Relaxed structures: P63/m PrBr3(10-11) on F-43m GaAs(100)

2 cells of PrBr3(10-11) on 8 of GaAs(100), with [1-210] along [01-1]; the film is strained by +0.7% and −2.4% in the plane and +0.5% along its normal. The learned potential PET-MAD placed the film on the substrate, for up to three pairs of terminations. DFT then relaxed up to 6 Å on each side of the interface, with the rest of the substrate held and the rest of the film rigid, and the same atoms of each slab alone.

The interface (64 As, 60 Br, 64 Ga and 20 Pr atoms), relaxed in r2SCAN+rVV10:
208
Lattice="0 7.9899 0 -15.9798 0 0 0 0 56" pbc="T T F"
Ga -7.989 -0.001 7.515
Ga 0.001 -0.001 7.515
Ga -11.984 3.994 7.515
Ga -3.994 3.994 7.515
As -11.988 1.708 7.609
As -3.998 1.708 7.609
As -7.996 2.286 7.61
As -0.006 2.286 7.61
As -7.993 5.703 7.609
As -0.003 5.703 7.609
As -11.991 6.281 7.61
As -4.001 6.281 7.61
Ga -13.986 1.995 9.117
Ga -9.992 1.996 9.116
Ga -5.996 1.995 9.117
Ga -2.002 1.996 9.116
Ga -13.987 5.991 9.116
Ga -9.991 5.99 9.117
Ga -5.997 5.991 9.116
Ga -2.001 5.99 9.117
As -13.981 3.991 10.563
As -9.99 3.992 10.565
As -5.991 3.991 10.563
As -2 3.992 10.565
As -13.985 7.987 10.565
As -9.986 7.986 10.563
As -5.995 7.987 10.565
As -1.996 7.986 10.563
Ga -11.985 0 11.972
Ga -7.99 0 11.972
Ga -3.995 0 11.972
Ga 0 0 11.972
Ga -11.985 3.995 11.972
Ga -7.99 3.995 11.972
Ga -3.995 3.995 11.972
Ga 0 3.995 11.972
As -11.985 1.998 13.384
As -7.99 1.998 13.384
As -3.995 1.998 13.384
As 0 1.998 13.384
As -11.985 5.992 13.384
As -7.99 5.992 13.384
As -3.995 5.992 13.384
As 0 5.992 13.384
Ga -13.982 1.998 14.797
Ga -9.987 1.998 14.797
Ga -5.992 1.998 14.797
Ga -1.998 1.998 14.797
Ga -13.982 5.992 14.797
Ga -9.987 5.992 14.797
Ga -5.992 5.992 14.797
Ga -1.998 5.992 14.797
As -13.982 0 16.209
As -9.987 0 16.209
As -5.992 0 16.209
As -1.998 0 16.209
As -13.982 3.995 16.209
As -9.987 3.995 16.209
As -5.992 3.995 16.209
As -1.998 3.995 16.209
Ga -11.985 0 17.622
Ga -7.99 0 17.622
Ga -3.995 0 17.622
Ga 0 0 17.622
Ga -11.985 3.995 17.622
Ga -7.99 3.995 17.622
Ga -3.995 3.995 17.622
Ga 0 3.995 17.622
As -11.985 1.998 19.034
As -7.99 1.998 19.034
As -3.995 1.998 19.034
As 0 1.998 19.034
As -11.985 5.992 19.034
As -7.99 5.992 19.034
As -3.995 5.992 19.034
As 0 5.992 19.034
Ga -13.982 1.998 20.447
Ga -9.987 1.998 20.447
Ga -5.992 1.998 20.447
Ga -1.998 1.998 20.447
Ga -13.982 5.992 20.447
Ga -9.987 5.992 20.447
Ga -5.992 5.992 20.447
Ga -1.998 5.992 20.447
As -13.982 0 21.859
As -9.987 0 21.859
As -5.992 0 21.859
As -1.998 0 21.859
As -13.982 3.995 21.859
As -9.987 3.995 21.859
As -5.992 3.995 21.859
As -1.998 3.995 21.859
Ga -3.997 0.016 23.271
Ga -15.974 3.982 23.254
Ga -11.988 4 23.28
Ga -7.984 4.002 23.282
Ga -3.998 4.011 23.286
Ga -15.973 7.986 23.294
Ga -11.99 7.986 23.279
Ga -7.988 7.983 23.268
As -15.977 2.02 24.704
As -12.011 2 24.683
As -7.965 1.985 24.671
As -3.989 2.005 24.705
As -15.941 5.95 24.667
As -11.966 5.993 24.707
As -7.998 6.005 24.706
As -4.005 6.023 24.685
Ga -9.983 2.002 26.048
Ga -5.99 2.026 26.143
Ga -13.96 5.984 26.137
Ga -6.002 5.99 26.135
Ga -1.966 6.019 26.052
Ga -13.99 1.931 26.158
Ga -1.989 2.026 26.153
Ga -9.981 6.011 26.173
As -9.711 0.107 27.606
As -10.279 3.931 27.588
As -5.724 4.007 27.628
As -2.327 4.114 27.602
As -14.29 7.939 27.622
As -1.59 7.951 27.564
As -13.746 3.978 27.703
As -6.172 7.969 27.695
Ga -3.857 0.09 27.831
Ga -8.008 4.006 27.85
Ga -0.07 3.898 28.025
Ga -11.997 7.934 27.958
Br -3.875 1.842 29.912
Br -11.671 5.967 29.895
Br -0.137 2.555 30.286
Br -8.137 6.557 30.373
Br -12.965 1.006 30.843
Br -5.106 4.873 30.984
Pr -13.386 3.889 31.122
Pr -5.54 7.758 31.221
Pr -2.465 3.902 31.822
Br -10.518 3.141 31.936
Br -2.595 7.059 31.918
Pr -10.364 7.902 31.853
Br -15.738 5.198 32.591
Br -7.738 1.24 32.681
Br -12.422 6.061 33.23
Br -4.427 2.033 33.26
Br -0.93 1.833 33.579
Br -8.92 5.829 33.641
Br -13.572 2.701 33.976
Br -5.584 6.661 34.052
Br -10.727 0.82 34.741
Br -2.723 4.802 34.728
Pr -10.971 3.956 34.919
Pr -2.973 7.945 34.912
Pr -15.921 3.935 35.567
Pr -7.931 7.93 35.567
Br -8.165 3.088 35.751
Br -0.175 7.083 35.751
Br -5.351 1.213 36.512
Br -13.341 5.208 36.512
Br -2.032 2.081 36.944
Br -10.022 6.076 36.944
Br -14.496 1.81 37.299
Br -6.506 5.805 37.299
Br -11.177 2.68 37.731
Br -3.187 6.675 37.731
Br -8.364 0.804 38.491
Br -0.374 4.798 38.491
Pr -8.601 3.955 38.677
Pr -0.611 7.95 38.677
Pr -13.566 3.935 39.317
Pr -5.576 7.93 39.317
Br -5.81 3.088 39.501
Br -13.8 7.083 39.501
Br -2.997 1.213 40.261
Br -10.987 5.208 40.261
Br -15.657 2.081 40.694
Br -7.667 6.076 40.694
Br -12.141 1.81 41.049
Br -4.151 5.805 41.049
Br -8.822 2.68 41.48
Br -0.832 6.675 41.48
Br -6.01 0.804 42.241
Br -14 4.798 42.241
Pr -6.247 3.955 42.427
Pr -14.236 7.95 42.427
Pr -11.205 3.941 43.098
Pr -3.215 7.936 43.098
Br -3.419 3.092 43.266
Br -11.409 7.087 43.266
Br -0.59 1.257 44.016
Br -8.58 5.252 44.016
Br -13.201 2.023 44.567
Br -5.211 6.018 44.567
Br -9.672 1.797 44.782
Br -1.682 5.792 44.782
Br -6.335 2.66 45.239
Br -14.325 6.655 45.239
Br -3.534 0.811 46.074
Br -11.524 4.806 46.074
Pr -3.607 3.953 46.285
Pr -11.597 7.948 46.285
Pr -8.61 3.961 46.761
Pr -0.62 7.956 46.761
Br -1.048 2.796 47.56
Br -9.038 6.791 47.56
Br -13.883 0.386 48.209
Br -5.893 4.381 48.209
Br -10.319 2.083 48.279
Br -2.329 6.078 48.279

The strained slab of P63/m PrBr3(10-11) alone (60 Br and 20 Pr atoms), relaxed in r2SCAN+rVV10:
80
Lattice="0 7.9899 0 -15.9798 0 0 0 0 32" pbc="T T F"
Br -3.684 1.797 6.825
Br -11.673 5.791 6.825
Br -0.066 3.451 6.918
Br -8.056 7.446 6.918
Br -12.938 1.092 7.611
Br -4.947 5.088 7.609
Pr -13.356 3.927 8.317
Pr -5.366 7.922 8.316
Pr -2.374 3.931 8.789
Pr -10.364 7.925 8.789
Br -10.445 3.071 8.986
Br -2.455 7.067 8.986
Br -7.643 1.234 9.818
Br -15.632 5.229 9.818
Br -4.323 2.091 10.274
Br -12.313 6.086 10.275
Br -0.805 1.857 10.482
Br -8.795 5.852 10.482
Br -13.425 2.646 11.031
Br -5.435 6.641 11.03
Br -10.602 0.798 11.757
Br -2.612 4.793 11.757
Pr -10.811 3.95 11.924
Pr -2.821 7.945 11.924
Pr -15.784 3.931 12.575
Pr -7.794 7.926 12.575
Br -8.028 3.084 12.759
Br -0.038 7.079 12.759
Br -5.215 1.209 13.52
Br -13.205 5.204 13.52
Br -1.895 2.077 13.952
Br -9.885 6.072 13.952
Br -14.359 1.806 14.307
Br -6.369 5.801 14.307
Br -11.04 2.676 14.739
Br -3.05 6.671 14.739
Br -8.228 0.8 15.499
Br -0.238 4.795 15.499
Pr -8.464 3.951 15.685
Pr -0.474 7.946 15.685
Pr -13.429 3.931 16.325
Pr -5.439 7.926 16.325
Br -5.673 3.084 16.509
Br -13.663 7.079 16.509
Br -2.86 1.209 17.269
Br -10.85 5.204 17.269
Br -15.52 2.077 17.702
Br -7.53 6.072 17.702
Br -12.004 1.806 18.057
Br -4.014 5.801 18.057
Br -8.685 2.676 18.488
Br -0.696 6.671 18.488
Br -5.873 0.8 19.249
Br -13.863 4.795 19.249
Pr -6.11 3.951 19.435
Pr -14.1 7.946 19.435
Pr -11.068 3.937 20.106
Pr -3.078 7.932 20.106
Br -3.282 3.088 20.273
Br -11.272 7.083 20.273
Br -0.454 1.253 21.024
Br -8.444 5.248 21.024
Br -13.064 2.019 21.575
Br -5.074 6.014 21.575
Br -9.535 1.793 21.79
Br -1.545 5.788 21.79
Br -6.198 2.656 22.247
Br -14.188 6.651 22.247
Br -3.397 0.807 23.081
Br -11.387 4.803 23.081
Pr -3.471 3.949 23.293
Pr -11.46 7.944 23.293
Pr -8.473 3.957 23.769
Pr -0.483 7.952 23.769
Br -0.912 2.793 24.568
Br -8.902 6.788 24.568
Br -13.746 0.383 25.217
Br -5.756 4.378 25.217
Br -10.182 2.079 25.287
Br -2.192 6.074 25.287

The interface (64 As, 60 Br, 64 Ga and 20 Pr atoms), relaxed in r2SCAN+rVV10:
208
Lattice="0 7.9899 0 -15.9798 0 0 0 0 56" pbc="T T F"
As -11.982 1.977 6.909
As -3.992 1.977 6.909
As -15.977 5.972 6.909
As -7.987 5.972 6.909
Ga -13.483 1.994 8.694
Ga -10.49 1.994 8.701
Ga -5.493 1.994 8.694
Ga -2.501 1.994 8.701
Ga -14.485 5.989 8.701
Ga -9.488 5.989 8.694
Ga -6.496 5.989 8.701
Ga -1.498 5.989 8.694
As -13.981 3.991 10.022
As -9.988 3.994 10.02
As -5.991 3.991 10.022
As -1.998 3.994 10.02
As -13.983 7.989 10.02
As -9.986 7.986 10.022
As -5.993 7.989 10.02
As -1.997 7.986 10.022
Ga -7.99 0.022 11.454
Ga 0 0.022 11.454
Ga -11.985 4.017 11.454
Ga -7.991 3.974 11.453
Ga -3.995 4.017 11.454
Ga -0.001 3.974 11.453
Ga -11.986 7.969 11.453
Ga -3.996 7.969 11.453
As -11.985 1.998 12.868
As -7.99 1.998 12.868
As -3.995 1.998 12.868
As 0 1.998 12.868
As -11.985 5.992 12.868
As -7.99 5.992 12.868
As -3.995 5.992 12.868
As 0 5.992 12.868
Ga -13.982 1.998 14.281
Ga -9.987 1.998 14.281
Ga -5.992 1.998 14.281
Ga -1.998 1.998 14.281
Ga -13.982 5.992 14.281
Ga -9.987 5.992 14.281
Ga -5.992 5.992 14.281
Ga -1.998 5.992 14.281
As -13.982 0 15.693
As -9.987 0 15.693
As -5.992 0 15.693
As -1.998 0 15.693
As -13.982 3.995 15.693
As -9.987 3.995 15.693
As -5.992 3.995 15.693
As -1.998 3.995 15.693
Ga -11.985 0 17.106
Ga -7.99 0 17.106
Ga -3.995 0 17.106
Ga 0 0 17.106
Ga -11.985 3.995 17.106
Ga -7.99 3.995 17.106
Ga -3.995 3.995 17.106
Ga 0 3.995 17.106
As -11.985 1.998 18.518
As -7.99 1.998 18.518
As -3.995 1.998 18.518
As 0 1.998 18.518
As -11.985 5.992 18.518
As -7.99 5.992 18.518
As -3.995 5.992 18.518
As 0 5.992 18.518
Ga -13.982 1.998 19.931
Ga -9.987 1.998 19.931
Ga -5.992 1.998 19.931
Ga -1.998 1.998 19.931
Ga -13.982 5.992 19.931
Ga -9.987 5.992 19.931
Ga -5.992 5.992 19.931
Ga -1.998 5.992 19.931
As -13.982 0 21.343
As -9.987 0 21.343
As -5.992 0 21.343
As -1.998 0 21.343
As -13.982 3.995 21.343
As -9.987 3.995 21.343
As -5.992 3.995 21.343
As -1.998 3.995 21.343
Ga -11.985 0 22.755
Ga -7.99 0 22.755
Ga -3.995 0 22.755
Ga 0 0 22.755
Ga -11.985 3.995 22.755
Ga -7.99 3.995 22.755
Ga -3.995 3.995 22.755
Ga 0 3.995 22.755
As -15.941 1.998 24.134
As -11.958 1.997 24.122
As -7.98 2 24.226
As -4.027 2.01 24.154
As -12.009 5.982 24.194
As -7.977 5.984 24.165
As -3.958 5.975 24.215
As -0.009 5.988 24.158
Ga -13.92 1.937 25.529
Ga -1.992 1.943 25.465
Ga -10.036 1.992 25.601
Ga -14.042 6.019 25.614
Ga -9.972 5.976 25.568
Ga -5.99 5.971 25.592
Ga -5.958 1.989 25.664
Ga -1.934 6.019 25.657
As -13.915 3.928 26.95
As -14.171 0.038 27.005
As -1.943 0.09 26.981
As -1.798 3.863 26.97
As -9.949 3.996 27.029
As -6.026 7.934 27.048
As -10.113 7.959 26.966
As -5.908 4.021 27.103
Ga -8.119 0.239 28.333
Ga -12.188 7.676 28.321
Ga -3.94 7.775 28.341
As -15.806 3.416 28.444
Ga -3.777 4.232 28.364
Ga -7.956 3.725 28.494
Ga -11.939 4.351 28.454
Ga -0.07 0.656 28.642
Br -11.939 1.927 29.577
Br -8.426 6.066 29.627
Br -4.336 1.903 29.811
As -3.122 6.03 29.833
As -8.249 1.906 30.044
Ga -0.463 6.436 30.002
As -12.344 6.053 30.129
Br -1.44 3.168 31.149
Br -14.487 1.345 31.819
Pr -14.708 4.404 31.759
Pr -6.42 0.43 31.93
Br -6.19 5.446 31.907
Pr -11.693 0.589 32.468
Br -11.763 3.642 32.632
Pr -3.463 4.731 32.628
Br -3.587 7.833 32.769
Br -8.909 1.646 33.352
Br -0.834 5.901 33.442
Br -5.503 2.637 33.721
Br -13.524 6.581 33.721
Br -10.068 6.459 34.136
Br -2.052 2.511 34.381
Br -14.704 3.357 34.709
Br -6.693 7.338 34.773
Br -11.885 1.414 35.412
Br -3.888 5.464 35.506
Pr -12.097 4.584 35.581
Pr -4.093 0.631 35.67
Pr -9.057 0.594 36.261
Pr -1.067 4.589 36.261
Br -9.291 3.743 36.445
Br -1.301 7.737 36.445
Br -6.478 1.867 37.206
Br -14.467 5.862 37.206
Br -3.158 2.735 37.638
Br -11.148 6.73 37.638
Br -15.622 2.465 37.993
Br -7.632 6.459 37.993
Br -12.303 3.334 38.425
Br -4.313 7.329 38.425
Br -9.491 1.458 39.185
Br -1.501 5.453 39.185
Pr -1.737 0.614 39.371
Pr -9.727 4.609 39.371
Pr -6.702 0.594 40.011
Pr -14.692 4.589 40.011
Br -6.936 3.743 40.195
Br -14.926 7.737 40.195
Br -4.123 1.867 40.955
Br -12.113 5.862 40.955
Br -0.803 2.735 41.388
Br -8.793 6.73 41.388
Br -13.267 2.465 41.743
Br -5.277 6.459 41.743
Br -9.948 3.334 42.174
Br -1.958 7.329 42.174
Br -7.136 1.458 42.935
Br -15.126 5.453 42.935
Pr -15.363 0.614 43.121
Pr -7.373 4.609 43.121
Pr -4.341 0.601 43.792
Pr -12.331 4.596 43.792
Br -4.545 3.746 43.959
Br -12.535 7.741 43.959
Br -1.716 1.911 44.71
Br -9.706 5.906 44.71
Br -14.327 2.677 45.261
Br -6.337 6.672 45.261
Br -10.798 2.452 45.476
Br -2.808 6.447 45.476
Br -7.461 3.314 45.933
Br -15.451 7.309 45.933
Br -4.66 1.466 46.767
Br -12.65 5.461 46.767
Pr -12.723 0.613 46.979
Pr -4.734 4.608 46.979
Pr -1.746 0.62 47.455
Pr -9.736 4.615 47.455
Br -2.175 3.451 48.254
Br -10.164 7.446 48.254
Br -15.009 1.041 48.903
Br -7.019 5.036 48.903
Br -11.445 2.737 48.973
Br -3.455 6.732 48.973
